Relaxed point defects in PrTi2Al20 (Fd-3m)

Each is one defect in a periodic cell, named by the atoms that it adds and removes. Nearby atoms may have rearranged, and its site needn't be the most stable one. Unless it was free, the lattice is the bulk crystal's, which may come from another functional.

One interstitial H atom (Al40HPr2Ti4), relaxed in r2SCAN with the lattice free:
47
Lattice="-7.3071 7.3071 -0.0117 7.31 0.0146 -7.3417 -7.3247 -7.3246 0" pbc="T T T"
Al 3.622 -3.636 -7.337
Al 7.288 0.029 -7.337
Al -1.838 -1.835 -7.17
Al -1.131 -4.528 -6.526
Al 0.855 -2.542 -6.526
Al -4.505 -1.111 -6.469
Al -2.562 0.832 -6.469
Al 4.514 -0.863 -6.235
Al -0.862 4.514 -6.215
Al -3.482 -5.5 -5.526
Al -5.498 -3.481 -5.506
Al 1.827 -0.191 -5.526
Pr -5.495 1.822 -5.51
Al -0.193 1.825 -5.506
Al -2.811 -2.815 -4.805
Al -0.858 -0.862 -4.805
Al -6.47 -1.121 -4.543
Al -8.432 0.866 -4.544
Al -2.553 2.797 -4.543
Al -4.539 4.759 -4.544
Al -0.1 -3.573 -3.955
Al -1.833 5.485 -3.875
Al -3.655 -0.018 -3.668
Ti 3.65 0.002 -3.684
Ti -0.004 3.656 -3.679
Al -5.501 -5.497 -3.487
Al -2.832 -4.787 -2.819
Al -4.778 -2.808 -2.822
Al 1.113 -0.841 -2.819
Al -0.866 1.105 -2.822
Al -6.446 0.83 -2.572
Al -4.503 2.773 -2.572
H -7.366 3.693 -1.96
Pr -1.802 -1.872 -1.853
Al -7.131 -1.84 -1.851
Al -9.149 0.184 -1.859
Al -1.834 3.457 -1.851
Al -3.857 5.476 -1.859
Al -6.469 -4.529 -1.133
Al -11.837 0.84 -1.132
Al -4.763 -0.878 -0.877
Al -2.795 1.09 -0.877
Al -8.276 2.505 -0.772
Al -6.178 4.603 -0.772
Al -5.489 1.816 -0.209
Ti -7.32 -0.005 -0.018
Ti -3.668 3.647 -0.018
